Relaxed structures: P63mc ZnO(0001)A on F-43m BAs(111)B

4 cells of ZnO(0001)A on 4 of BAs(111)B, with [2-1-10] along [10-1]; the film is strained by +4.6% and +4.6% in the plane and −5.2% along its normal. The learned potential PET-MAD placed the film on the substrate, for up to three pairs of terminations. DFT then relaxed up to 6 Å on each side of the interface, with the rest of the substrate held and the rest of the film rigid, and the same atoms of each slab alone.

The strained slab of P63mc ZnO(0001)A alone (36 O and 36 Zn atoms), relaxed in r2SCAN+rVV10:
72
Lattice="6.7606 0 0 -3.3803 5.8548 0 0 0 34.56" pbc="T T F"
Zn 3.38 0.005 6.931
Zn 6.73 0.004 6.931
Zn 5.054 2.902 6.931
O -0.129 1.881 7.102
O 3.475 1.882 7.101
O -1.706 4.873 7.066
O 1.674 5.006 7.101
Zn 0.033 1.973 9.042
Zn 3.313 1.973 9.041
Zn 1.673 4.814 9.041
Zn -1.707 4.871 9.178
O 1.672 2.921 9.605
O 5.053 2.929 9.56
O -0.025 5.843 9.56
O 3.371 5.843 9.559
Zn 1.673 2.917 11.562
Zn 5.053 2.917 11.562
Zn -0.017 5.845 11.562
Zn 3.363 5.845 11.562
O -0.018 1.942 12.028
O 3.363 1.942 12.028
O -1.708 4.869 12.028
O 1.673 4.869 12.028
Zn -0.017 1.942 14.027
Zn 3.363 1.942 14.027
Zn -1.707 4.869 14.027
Zn 1.673 4.869 14.027
O 1.673 2.918 14.493
O 5.053 2.918 14.493
O -0.017 5.846 14.493
O 3.363 5.846 14.493
Zn 1.673 2.917 16.493
Zn 5.053 2.917 16.493
Zn -0.017 5.845 16.493
Zn 3.363 5.845 16.493
O -0.018 1.942 16.959
O 3.363 1.942 16.959
O -1.708 4.869 16.959
O 1.673 4.869 16.959
Zn -0.017 1.942 18.958
Zn 3.363 1.942 18.958
Zn -1.707 4.869 18.958
Zn 1.673 4.869 18.958
O 1.673 2.918 19.424
O 5.053 2.918 19.424
O -0.017 5.846 19.424
O 3.363 5.846 19.424
Zn 1.673 2.917 21.424
Zn 5.053 2.917 21.424
Zn -0.017 5.845 21.424
Zn 3.363 5.845 21.424
O -0.018 1.942 21.89
O 3.363 1.942 21.89
O -1.708 4.869 21.89
O 1.673 4.869 21.89
Zn -1.706 4.871 23.843
Zn 0.007 1.956 23.883
Zn 3.34 1.954 23.884
Zn 1.674 4.845 23.883
O 5.054 2.919 24.303
O -0.015 5.847 24.306
O 3.364 5.85 24.307
O 1.673 2.922 24.538
Zn -1.703 3.075 26.261
Zn -3.267 5.773 26.263
Zn -0.145 5.776 26.266
Zn 1.676 2.918 26.561
O -1.706 4.877 26.808
O -0.133 1.882 26.917
O 3.477 1.885 26.917
O 1.675 5.001 26.911
Zn 5.054 0.969 27.661

The interface (32 As, 32 B, 36 O and 36 Zn atoms), relaxed in r2SCAN+rVV10:
136
Lattice="6.7606 0 0 -3.3803 5.8548 0 0 0 57.6" pbc="T T F"
As -1.663 2.957 6.695
B -0.207 2.083 8.195
B 3.592 2.073 8.183
B -1.673 4.651 8.247
B 1.708 4.896 8.478
As 0.042 0.033 8.707
As 3.377 0.029 8.707
As 1.701 2.927 8.708
As 5.051 2.939 9.341
B 0.003 0.014 10.912
B 3.379 0.015 10.911
B 1.688 2.916 10.929
B 5.073 2.915 11.26
As 1.693 0.97 11.629
As 5.07 0.942 11.69
As 0.022 3.932 11.687
As 3.355 3.919 11.682
B 1.69 0.976 13.745
B 5.07 0.976 13.745
B 0 3.903 13.745
B 3.38 3.903 13.745
As 0 1.952 14.435
As 3.38 1.952 14.435
As -1.69 4.879 14.435
As 1.69 4.879 14.435
B 0 1.952 16.505
B 3.38 1.952 16.505
B -1.69 4.879 16.505
B 1.69 4.879 16.505
As 0 0 17.195
As 3.38 0 17.195
As -1.69 2.927 17.195
As 1.69 2.927 17.195
B 0 0 19.265
B 3.38 0 19.265
B -1.69 2.927 19.265
B 1.69 2.927 19.265
As 1.69 0.976 19.954
As 5.07 0.976 19.954
As 0 3.903 19.954
As 3.38 3.903 19.954
B 1.69 0.976 22.024
B 5.07 0.976 22.024
B 0 3.903 22.024
B 3.38 3.903 22.024
As 0 1.952 22.715
As 3.38 1.952 22.715
As -1.69 4.879 22.715
As 1.69 4.879 22.715
B -0.003 1.935 24.748
B 3.378 1.977 24.827
B -1.696 4.868 24.777
B 1.691 4.871 24.777
As -1.653 2.925 25.485
As 1.65 2.928 25.484
As -0.003 5.838 25.454
As 3.38 5.841 25.461
B 3.379 0.418 27.415
B 3.375 5.787 27.505
B -1.35 2.932 27.564
B 1.317 2.922 27.557
O -0.005 3.405 27.922
As 1.641 0.947 28.272
As 5.118 0.944 28.267
As 3.4 3.885 28.257
Zn 1.705 0.932 30.726
Zn 5.04 0.931 30.719
Zn 3.374 3.858 30.685
Zn -0.008 3.845 31.059
O -0.008 1.901 31.268
O 3.373 1.913 31.279
O -1.682 4.831 31.276
O 1.667 4.829 31.272
Zn -0.01 1.873 33.274
Zn 3.371 1.908 33.252
Zn -1.72 4.841 33.275
Zn 1.702 4.841 33.273
O 1.683 0.928 33.735
O 5.059 0.927 33.735
O -0.009 3.849 33.703
O 3.371 3.856 33.738
Zn 1.681 0.927 35.723
Zn 5.061 0.927 35.723
Zn -0.009 3.854 35.723
Zn 3.371 3.854 35.723
O -0.01 1.902 36.189
O 3.371 1.902 36.189
O -1.7 4.83 36.189
O 1.68 4.83 36.189
Zn -0.009 1.903 38.188
Zn 3.371 1.903 38.188
Zn -1.7 4.83 38.188
Zn 1.681 4.83 38.188
O 1.68 0.927 38.654
O 5.061 0.927 38.654
O -0.01 3.854 38.654
O 3.37 3.854 38.654
Zn 1.681 0.927 40.653
Zn 5.061 0.927 40.653
Zn -0.009 3.854 40.653
Zn 3.371 3.854 40.653
O -0.01 1.902 41.119
O 3.371 1.902 41.119
O -1.7 4.83 41.119
O 1.68 4.83 41.119
Zn -0.009 1.903 43.119
Zn 3.371 1.903 43.119
Zn -1.7 4.83 43.119
Zn 1.681 4.83 43.119
O 1.68 0.927 43.584
O 5.061 0.927 43.584
O -0.01 3.854 43.584
O 3.37 3.854 43.584
Zn 1.681 0.927 45.584
Zn 5.061 0.927 45.584
Zn -0.009 3.854 45.584
Zn 3.371 3.854 45.584
O -0.01 1.902 46.05
O 3.371 1.902 46.05
O -1.7 4.83 46.05
O 1.68 4.83 46.05
Zn -0.037 1.889 48.032
Zn 3.399 1.887 48.032
Zn -1.698 4.829 48.031
Zn 1.681 4.862 48.033
O 1.679 0.909 48.538
O 5.06 0.928 48.501
O -0.027 3.865 48.543
O 3.387 3.865 48.541
Zn 5.057 0.928 50.549
Zn 1.677 1.271 50.47
Zn 0.283 3.685 50.478
Zn 3.071 3.684 50.474
O -0.044 1.887 50.928
O 3.397 1.886 50.931
O 1.678 4.866 50.932

The strained slab of P63mc ZnO(0001)A alone (36 O and 36 Zn atoms), relaxed in r2SCAN+rVV10:
72
Lattice="6.7606 0 0 -3.3803 5.8548 0 0 0 34.56" pbc="T T F"
O 5.058 2.876 6.633
Zn 5.057 1.136 7.634
Zn -0.197 3.745 7.635
Zn 3.55 3.744 7.634
O 1.676 4.826 7.961
Zn 1.676 0.923 8.236
O 0.045 1.864 8.357
O 3.308 1.864 8.357
O -1.704 4.894 8.358
Zn 1.675 4.824 10.007
Zn -0.047 1.915 10.33
Zn 3.398 1.914 10.33
Zn -1.705 4.786 10.33
O 1.675 0.92 10.741
O 5.056 0.881 10.723
O 0.019 3.867 10.723
O 3.332 3.867 10.723
Zn 1.675 0.918 12.719
Zn 5.055 0.918 12.719
Zn -0.015 3.845 12.719
Zn 3.365 3.845 12.719
O -0.015 1.893 13.185
O 3.365 1.893 13.185
O -1.706 4.82 13.185
O 1.675 4.82 13.185
Zn -0.015 1.894 15.184
Zn 3.365 1.894 15.184
Zn -1.705 4.821 15.184
Zn 1.675 4.821 15.184
O 1.675 0.918 15.65
O 5.055 0.918 15.65
O -0.016 3.845 15.65
O 3.365 3.845 15.65
Zn 1.675 0.918 17.649
Zn 5.055 0.918 17.649
Zn -0.015 3.845 17.649
Zn 3.365 3.845 17.649
O -0.015 1.893 18.115
O 3.365 1.893 18.115
O -1.706 4.82 18.115
O 1.675 4.82 18.115
Zn -0.015 1.894 20.115
Zn 3.365 1.894 20.115
Zn -1.705 4.821 20.115
Zn 1.675 4.821 20.115
O 1.675 0.918 20.581
O 5.055 0.918 20.581
O -0.016 3.845 20.581
O 3.365 3.845 20.581
Zn 1.675 0.918 22.58
Zn 5.055 0.918 22.58
Zn -0.015 3.845 22.58
Zn 3.365 3.845 22.58
O -0.015 1.893 23.046
O 3.365 1.893 23.046
O -1.706 4.82 23.046
O 1.675 4.82 23.046
Zn -0.042 1.879 25.028
Zn 3.393 1.878 25.027
Zn -1.704 4.82 25.027
Zn 1.675 4.853 25.028
O 1.673 0.9 25.534
O 5.055 0.919 25.497
O -0.033 3.856 25.539
O 3.381 3.856 25.537
Zn 5.052 0.919 27.545
Zn 1.671 1.262 27.466
Zn 0.277 3.676 27.474
Zn 3.066 3.675 27.47
O -0.05 1.878 27.924
O 3.391 1.877 27.927
O 1.672 4.857 27.928
